Relaxed surfaces of CuI (F-43m)

Miller indices refer to the conventional cell with roughly a = 6.0 Å. A slab's termination, or an adsorbate's site, needn't be the most stable one. Unless it was free, the lattice is the bulk crystal's, which may come from another functional.

A (100) slab (10 Cu and 10 I atoms), relaxed in r2SCAN:
20
Lattice="6.0237 0 0 0 6.0237 0 0 0 29.3392" pbc="T T F"
I 1.539 1.644 8.545
I 4.417 4.521 8.546
Cu 0.569 5.492 9.355
Cu 2.939 0.025 10.039
Cu 0.012 3.121 10.041
I 4.51 1.549 11.594
I 1.513 4.549 11.742
Cu 5.978 0.09 13.147
Cu 3.094 2.973 13.206
I 1.479 1.565 14.68
I 4.511 4.576 14.68
Cu 0.012 3.101 16.213
Cu 2.896 5.985 16.153
I 4.477 1.537 17.618
I 1.48 4.561 17.766
Cu 5.978 0.109 19.319
Cu 3.051 3.037 19.32
Cu 5.421 2.48 20.004
I 1.573 1.509 20.814
I 4.451 4.656 20.814

A (100) slab (5 Cu and 5 I atoms), relaxed in r2SCAN with the first 4 atoms held:
10
Lattice="4.2594 0 0 0 4.2594 0 0 0 27.8333" pbc="T T F"
I 2.13 0 11.658
Cu 0 0 13.164
I 0 2.13 14.67
Cu 2.13 2.13 16.176
Cu 0 0 7.369
I 0 2.13 8.621
Cu 2.13 2.13 10.221
I 2.13 0 17.626
Cu 0 0 19.292
I 0 2.13 20.645

A (110) slab (7 Cu and 7 I atoms), relaxed in r2SCAN:
14
Lattice="4.2594 0 0 0 6.0237 0 0 0 27.0581" pbc="T T F"
I 2.13 1.503 6.99
Cu 0 0.482 7.888
Cu 2.13 2.843 9.19
I 0 4.407 9.294
I 2.13 1.441 11.398
Cu 0 5.953 11.384
Cu 2.13 2.951 13.529
I 0 4.46 13.529
I 2.13 1.441 15.66
Cu 0 5.953 15.674
I 0 4.407 17.764
Cu 2.13 2.843 17.868
Cu 0 0.482 19.17
I 2.13 1.503 20.069

A (211) slab (26 Cu and 26 I atoms), relaxed in r2SCAN with the first 24 atoms held:
52
Lattice="8.5188 0 0 0 10.4333 0 0 0 30.2645" pbc="T T F"
Cu 2.13 0 12.058
Cu 6.389 0 12.058
I 2.13 7.825 12.058
I 6.389 7.825 12.058
I 0 4.347 13.288
I 4.259 4.347 13.288
Cu 0 6.956 13.288
Cu 4.259 6.956 13.288
I 2.13 0.869 14.517
I 6.389 0.869 14.517
Cu 2.13 3.478 14.517
Cu 6.389 3.478 14.517
Cu 0 0 15.747
Cu 4.259 0 15.747
I 0 7.825 15.747
I 4.259 7.825 15.747
I 2.13 4.347 16.977
I 6.389 4.347 16.977
Cu 2.13 6.956 16.977
Cu 6.389 6.956 16.977
I 0 0.869 18.206
I 4.259 0.869 18.206
Cu 0 3.478 18.206
Cu 4.259 3.478 18.206
I 6.39 0.804 6.755
I 0.09 7.883 8.235
I 4.17 7.883 8.236
Cu 5.121 10.196 8.781
Cu 7.659 10.195 8.781
Cu 6.392 1.954 8.991
I 2.129 4.375 9.468
I 6.389 4.415 9.528
Cu 6.39 7.943 9.469
Cu 2.13 6.97 9.603
Cu 0.025 3.664 10.754
Cu 4.234 3.663 10.754
I 0.018 0.961 10.876
I 4.242 0.961 10.875
I 2.15 7.896 19.414
I 6.365 7.896 19.416
Cu 2.137 0.233 19.587
Cu 6.383 0.233 19.586
Cu 8.518 6.623 19.836
I 4.259 4.399 20.637
I 8.517 4.246 20.722
Cu 2.237 2.873 20.829
Cu 6.279 2.872 20.836
Cu 4.258 7.38 20.883
I 2.072 0.713 22.083
I 6.44 0.709 22.084
Cu 4.255 9.818 22.235
I 4.243 7.591 23.364

A (331) slab (11 Cu and 11 I atoms), relaxed in r2SCAN with the first 8 atoms held:
22
Lattice="4.2594 0 0 2.1297 9.2831 0 0 0 28.4447" pbc="T T F"
Cu 4.259 0.977 11.631
I 4.259 5.863 12.668
Cu 2.13 4.397 13.013
I 0 0 14.05
Cu 4.259 7.817 14.395
I 2.13 3.42 15.432
Cu 4.259 1.954 15.777
I 4.259 6.84 16.813
I 2.13 1.484 7.046
Cu 4.259 0.706 8.123
I 4.259 4.87 8.466
Cu 2.13 3.414 8.789
I 2.13 8.266 9.982
Cu 4.259 6.758 10.152
I 2.13 2.449 11.308
Cu 2.13 5.256 17.248
I 4.259 0.969 18.209
Cu 4.259 3.631 18.188
Cu 4.259 8.73 18.6
I 2.13 4.302 19.656
Cu 2.13 6.765 20.276
I 4.259 7.903 21.049
